Relaxed point defects in K2Sr2NiAs2S2 (Cmcm)

Each is one defect in a periodic cell, named by the atoms that it adds and removes. Nearby atoms may have rearranged, and its site needn't be the most stable one. Unless it was free, the lattice is the bulk crystal's, which may come from another functional.

One S vacancy (As16K16Ni8S15Sr16), relaxed in r2SCAN:
71
Lattice="-12.2527 0 0 18.3791 0 11.6768 15.3159 14.8226 11.6768" pbc="T T T"
As -7.34 1.409 1.46
As -4.955 1.436 1.46
As -1.171 1.427 1.46
As 1.215 1.399 1.46
Ni -6.132 0.01 2.919
Ni 0.006 0.005 2.921
K -3.066 1.205 4.378
K 3.067 1.192 4.382
K 0.002 3.163 4.38
K 6.125 3.181 4.371
S -3.057 4.232 4.379
S 3.059 4.228 4.379
Ni 0.005 0.012 5.838
Ni 6.122 0.012 5.832
As 1.191 1.429 7.299
As 4.935 1.428 7.294
As 7.318 1.429 7.297
As 11.062 1.428 7.302
Sr 3.064 4.066 7.298
Sr 9.19 4.066 7.298
S 3.064 7.067 7.298
S 9.19 7.067 7.298
Sr 0 7.775 7.302
Sr 6.127 7.775 7.294
Ni 6.131 0.012 8.758
Ni 12.248 0.012 8.763
Sr 6.126 10.777 10.143
K 9.193 1.192 10.214
K 15.313 1.205 10.218
K 6.129 3.163 10.216
K 12.251 3.181 10.225
S 3.069 4.232 10.217
S 9.185 4.228 10.217
Sr 3.06 7.076 10.221
Sr 9.193 7.073 10.222
S 6.127 7.824 10.233
S 12.253 7.781 10.219
Sr 12.253 10.779 10.225
Ni 6.132 0.005 11.675
Ni 12.247 0.01 11.677
Sr 9.17 4.067 13.136
Sr 15.336 4.074 13.136
S 9.171 7.07 13.136
S 15.335 7.072 13.136
Sr 12.253 7.785 13.136
Sr 18.38 7.813 13.136
S 12.254 10.626 13.136
K 9.275 11.698 13.136
K 15.231 11.701 13.136
K 6.13 13.559 13.136
K 12.249 13.669 13.136
S 18.38 7.824 16.04
Sr 12.253 10.779 16.047
As 16.508 13.4 16.049
As 20.251 13.398 16.044
Sr 15.313 7.076 16.051
Sr 21.446 7.073 16.051
S 12.253 7.781 16.054
Sr 18.379 10.777 16.13
As 10.383 13.422 16.054
As 14.124 13.422 16.059
S 18.379 10.619 18.992
S 24.506 10.619 18.958
K 15.316 11.676 18.976
K 21.442 11.676 18.973
K 18.379 13.652 18.985
K 24.505 13.652 18.965
As 20.25 13.422 21.89
As 22.635 13.4 21.9
As 26.377 13.398 21.906
As 28.762 13.422 21.896
